Relaxed structures: P4/nmm ZrS(001) on R-3m As(0001)

11 cells of ZrS(001) on 12 of As(0001), with [130] along [1-210]; the film is strained by +4.8% and −1.0% in the plane and −2.4% along its normal. The learned potential PET-MAD placed the film on the substrate, for up to three pairs of terminations. DFT then relaxed up to 6 Å on each side of the interface, with the rest of the substrate held and the rest of the film rigid, and the same atoms of each slab alone.

The interface (96 As, 66 S and 66 Zr atoms), relaxed in r2SCAN+rVV10:
228
Lattice="-11.296 0 0 3.7654 -13.0435 0 0 0 43.2" pbc="T T F"
As -7.526 -13.04 7.047
As -3.761 -13.04 7.047
As 0.005 -13.04 7.047
As -5.643 -9.78 7.047
As -1.878 -9.78 7.047
As 1.887 -9.78 7.047
As -7.526 -6.519 7.047
As -3.76 -6.519 7.047
As 0.005 -6.519 7.047
As -9.409 -3.258 7.047
As -5.643 -3.258 7.047
As -1.878 -3.258 7.047
As -5.644 -11.953 8.341
As -1.879 -11.953 8.341
As 1.887 -11.953 8.341
As -7.527 -8.693 8.341
As -3.761 -8.693 8.341
As 0.004 -8.693 8.341
As -9.409 -5.432 8.341
As -5.644 -5.432 8.341
As -1.879 -5.432 8.341
As -7.527 -2.171 8.341
As -3.761 -2.171 8.341
As 0.004 -2.171 8.341
As -7.53 -10.87 10.639
As -3.765 -10.87 10.639
As 0.001 -10.87 10.639
As -5.647 -7.609 10.639
As -1.882 -7.609 10.639
As 1.883 -7.609 10.639
As -7.53 -4.348 10.639
As -3.765 -4.348 10.639
As 0.001 -4.348 10.639
As -9.413 -1.087 10.639
As -5.647 -1.087 10.639
As -1.882 -1.087 10.639
As -5.648 -9.783 11.919
As -1.883 -9.783 11.919
As 1.883 -9.783 11.919
As -7.531 -6.522 11.919
As -3.765 -6.522 11.919
As 0 -6.522 11.919
As -9.413 -3.261 11.919
As -5.648 -3.261 11.919
As -1.883 -3.261 11.919
As -7.531 0 11.919
As -3.765 0 11.919
As 0 0 11.919
As -5.648 -11.957 14.21
As -1.883 -11.957 14.21
As 1.883 -11.957 14.21
As -7.531 -8.696 14.21
As -3.765 -8.696 14.21
As 0 -8.696 14.21
As -9.413 -5.435 14.21
As -5.648 -5.435 14.21
As -1.883 -5.435 14.21
As -7.531 -2.174 14.21
As -3.765 -2.174 14.21
As 0 -2.174 14.21
As -7.531 -10.869 15.492
As -3.761 -10.879 15.488
As -0.009 -10.827 15.473
As -5.632 -7.622 15.467
As -1.871 -7.632 15.488
As -7.539 -4.337 15.482
As -3.769 -4.343 15.493
As -0.009 -4.343 15.493
As -9.421 -1.08 15.486
As -5.655 -1.062 15.491
As -1.889 -1.083 15.493
As 2.026 -7.517 15.605
As -7.408 -6.527 17.511
As 1.805 -9.738 17.581
As 0.084 -6.533 17.753
As -5.683 -9.732 17.868
As 0.008 -12.844 18.015
As -9.255 -3.379 17.991
As 3.735 -12.961 18.108
As -2.133 -9.779 18.112
As -3.561 -6.296 18.222
As -1.671 -3.199 18.174
As -5.28 -3.106 18.208
As -7.678 -0.125 18.181
As -7.643 -8.556 18.832
As -0.01 -8.703 18.981
As -9.189 -5.69 18.975
As 1.851 -11.608 19.194
As -2.035 -12.057 19.336
As -5.761 -11.806 19.346
As -4.018 -8.504 19.338
As -1.477 -5.461 19.343
As -7.422 -2.425 19.373
As 0.225 -2.145 19.351
As -3.474 -1.823 19.386
As -5.063 -5.033 19.663
S 2.996 -12.949 21.894
S -3.786 -10.607 21.896
S -9.82 -4.402 21.862
S -1.941 -3.376 21.929
S -5.36 -2.132 21.943
S -8.702 -0.925 21.929
S -0.397 -11.581 21.967
S -7.322 -9.228 22.004
S 0.541 -8.157 22.059
S -2.945 -6.848 22.072
S -6.373 -5.847 22.209
Zr -2.586 -12.818 22.331
Zr -6.074 -11.629 22.324
Zr -4.932 -8.399 22.293
Zr -8.784 -6.608 22.333
Zr -0.698 -5.678 22.34
Zr 0.31 -2.213 22.28
Zr 1.924 -10.696 22.38
Zr -4.245 -4.394 22.371
Zr -7.59 -3.268 22.376
Zr -3.087 -1.036 22.371
Zr -1.727 -9.236 22.5
Zr 2.859 -12.748 24.498
Zr -0.426 -11.712 24.535
Zr -4.007 -10.434 24.503
Zr -9.7 -4.575 24.485
Zr -1.987 -3.272 24.493
Zr -5.314 -2.272 24.546
Zr -8.751 -0.976 24.484
Zr -7.244 -9.507 24.559
Zr 0.296 -7.935 24.614
Zr -2.708 -7.105 24.621
Zr -6.504 -5.442 24.699
S -5.16 -8.021 24.923
S -8.565 -7.002 24.921
S 0.297 -2.162 24.936
S -2.722 -12.851 24.951
S -6.129 -11.762 25.025
S 1.698 -10.365 24.98
S -0.717 -5.562 24.998
S -4.093 -4.641 25.002
S -3.103 -0.978 25.041
S -1.703 -9.453 25.068
S -7.626 -3.207 25.052
S 2.903 -12.851 27.333
S -0.52 -11.666 27.333
S -3.943 -10.48 27.333
S -7.366 -9.294 27.333
S 0.507 -8.108 27.333
S -2.916 -6.923 27.333
S -6.339 -5.737 27.333
S -9.762 -4.551 27.333
S -1.889 -3.365 27.333
S -5.312 -2.179 27.333
S -8.735 -0.994 27.333
Zr -2.746 -12.848 27.849
Zr -6.169 -11.662 27.849
Zr 1.704 -10.477 27.849
Zr -1.719 -9.291 27.849
Zr -5.142 -8.105 27.849
Zr -8.565 -6.919 27.849
Zr -0.692 -5.734 27.849
Zr -4.115 -4.548 27.849
Zr -7.538 -3.362 27.849
Zr 0.335 -2.176 27.849
Zr -3.088 -0.991 27.849
Zr 2.904 -12.852 29.982
Zr -0.519 -11.666 29.982
Zr -3.942 -10.48 29.982
Zr -7.365 -9.294 29.982
Zr 0.508 -8.108 29.982
Zr -2.915 -6.923 29.982
Zr -6.338 -5.737 29.982
Zr -9.761 -4.551 29.982
Zr -1.888 -3.365 29.982
Zr -5.311 -2.18 29.982
Zr -8.735 -0.994 29.982
S -2.743 -12.855 30.496
S -6.166 -11.669 30.496
S 1.707 -10.484 30.496
S -1.716 -9.298 30.496
S -5.139 -8.112 30.496
S -8.562 -6.926 30.496
S -0.689 -5.741 30.496
S -4.112 -4.555 30.496
S -7.535 -3.369 30.496
S 0.338 -2.183 30.496
S -3.085 -0.998 30.496
S 2.902 -12.87 32.787
S -0.521 -11.684 32.787
S -3.945 -10.498 32.787
S -7.367 -9.313 32.787
S 0.506 -8.127 32.787
S -2.917 -6.941 32.787
S -6.341 -5.755 32.787
S -9.764 -4.569 32.787
S -1.891 -3.384 32.787
S -5.314 -2.198 32.787
S -8.737 -1.012 32.787
Zr -2.747 -12.87 33.434
Zr -6.17 -11.684 33.434
Zr 1.703 -10.498 33.434
Zr -1.72 -9.312 33.434
Zr -5.143 -8.127 33.434
Zr -8.566 -6.941 33.434
Zr -0.694 -5.755 33.434
Zr -4.117 -4.569 33.434
Zr -7.54 -3.384 33.434
Zr 0.333 -2.198 33.434
Zr -3.09 -1.012 33.434
Zr 2.902 -12.88 35.394
Zr -0.521 -11.694 35.394
Zr -3.944 -10.508 35.394
Zr -7.367 -9.322 35.394
Zr 0.506 -8.137 35.394
Zr -2.917 -6.951 35.394
Zr -6.34 -5.765 35.394
Zr -9.763 -4.579 35.394
Zr -1.89 -3.393 35.394
Zr -5.313 -2.208 35.394
Zr -8.736 -1.022 35.394
S -2.745 -12.881 36.087
S -6.168 -11.695 36.087
S 1.705 -10.509 36.087
S -1.718 -9.323 36.087
S -5.141 -8.137 36.087
S -8.564 -6.952 36.087
S -0.691 -5.766 36.087
S -4.114 -4.58 36.087
S -7.537 -3.394 36.087
S 0.336 -2.209 36.087
S -3.087 -1.023 36.087

The strained slab of P4/nmm ZrS(001) alone (66 S and 66 Zr atoms), relaxed in r2SCAN+rVV10:
132
Lattice="-11.296 0 0 3.7654 -13.0435 0 0 0 28" pbc="T T F"
S 2.871 -12.716 6.912
S -0.552 -11.53 6.912
S -3.975 -10.345 6.912
S -7.398 -9.159 6.912
S 0.475 -7.973 6.912
S -2.948 -6.787 6.912
S -6.371 -5.602 6.912
S -9.794 -4.416 6.912
S -1.921 -3.23 6.912
S -5.344 -2.044 6.912
S -8.767 -0.859 6.912
Zr -2.813 -12.645 7.602
Zr -6.236 -11.459 7.602
Zr 1.637 -10.273 7.602
Zr -1.786 -9.087 7.602
Zr -5.209 -7.901 7.602
Zr -8.632 -6.716 7.603
Zr -0.759 -5.53 7.603
Zr -4.182 -4.344 7.602
Zr -7.605 -3.158 7.602
Zr 0.268 -1.972 7.602
Zr -3.155 -0.786 7.602
Zr 2.989 -13.037 9.6
Zr -0.434 -11.852 9.6
Zr -3.857 -10.666 9.6
Zr -7.28 -9.48 9.6
Zr 0.593 -8.294 9.6
Zr -2.83 -7.108 9.6
Zr -6.253 -5.923 9.6
Zr -9.676 -4.737 9.6
Zr -1.803 -3.552 9.6
Zr -5.226 -2.365 9.6
Zr -8.649 -1.18 9.6
S -2.682 -12.994 10.163
S -6.105 -11.808 10.164
S 1.768 -10.622 10.163
S -1.655 -9.436 10.163
S -5.078 -8.251 10.163
S -8.501 -7.065 10.164
S -0.628 -5.879 10.164
S -4.051 -4.693 10.163
S -7.474 -3.508 10.163
S 0.399 -2.322 10.163
S -3.024 -1.136 10.163
S 2.91 -12.839 12.427
S -0.513 -11.654 12.427
S -3.936 -10.468 12.427
S -7.359 -9.282 12.427
S 0.514 -8.096 12.427
S -2.909 -6.91 12.427
S -6.332 -5.725 12.427
S -9.755 -4.539 12.427
S -1.882 -3.353 12.427
S -5.305 -2.167 12.427
S -8.729 -0.982 12.427
Zr -2.739 -12.836 12.943
Zr -6.162 -11.65 12.943
Zr 1.711 -10.465 12.943
Zr -1.712 -9.279 12.943
Zr -5.135 -8.093 12.943
Zr -8.558 -6.907 12.943
Zr -0.685 -5.721 12.943
Zr -4.108 -4.536 12.943
Zr -7.532 -3.35 12.943
Zr 0.342 -2.164 12.943
Zr -3.082 -0.978 12.943
Zr 2.91 -12.839 15.076
Zr -0.513 -11.654 15.076
Zr -3.936 -10.468 15.076
Zr -7.359 -9.282 15.076
Zr 0.514 -8.096 15.076
Zr -2.909 -6.911 15.076
Zr -6.332 -5.725 15.076
Zr -9.755 -4.539 15.076
Zr -1.882 -3.353 15.076
Zr -5.305 -2.167 15.076
Zr -8.728 -0.982 15.076
S -2.736 -12.843 15.589
S -6.159 -11.657 15.589
S 1.714 -10.472 15.589
S -1.709 -9.286 15.589
S -5.133 -8.1 15.589
S -8.555 -6.914 15.589
S -0.682 -5.729 15.589
S -4.106 -4.543 15.589
S -7.529 -3.357 15.589
S 0.344 -2.171 15.589
S -3.079 -0.985 15.589
S 2.908 -12.858 17.88
S -0.515 -11.672 17.88
S -3.938 -10.486 17.88
S -7.361 -9.3 17.88
S 0.512 -8.115 17.88
S -2.911 -6.929 17.88
S -6.334 -5.743 17.88
S -9.757 -4.557 17.88
S -1.884 -3.372 17.88
S -5.307 -2.186 17.88
S -8.73 -1 17.88
Zr -2.741 -12.858 18.528
Zr -6.164 -11.672 18.528
Zr 1.709 -10.486 18.528
Zr -1.714 -9.3 18.528
Zr -5.137 -8.114 18.528
Zr -8.56 -6.929 18.528
Zr -0.687 -5.743 18.528
Zr -4.11 -4.557 18.528
Zr -7.533 -3.371 18.528
Zr 0.34 -2.186 18.528
Zr -3.083 -1 18.528
Zr 2.909 -12.868 20.488
Zr -0.514 -11.682 20.488
Zr -3.937 -10.496 20.488
Zr -7.36 -9.31 20.488
Zr 0.513 -8.124 20.488
Zr -2.91 -6.939 20.488
Zr -6.333 -5.753 20.488
Zr -9.757 -4.567 20.488
Zr -1.884 -3.381 20.488
Zr -5.306 -2.196 20.488
Zr -8.73 -1.01 20.488
S -2.738 -12.868 21.18
S -6.161 -11.683 21.18
S 1.712 -10.497 21.18
S -1.711 -9.311 21.18
S -5.134 -8.125 21.18
S -8.557 -6.94 21.18
S -0.684 -5.754 21.18
S -4.107 -4.568 21.18
S -7.53 -3.382 21.18
S 0.343 -2.196 21.18
S -3.08 -1.011 21.18
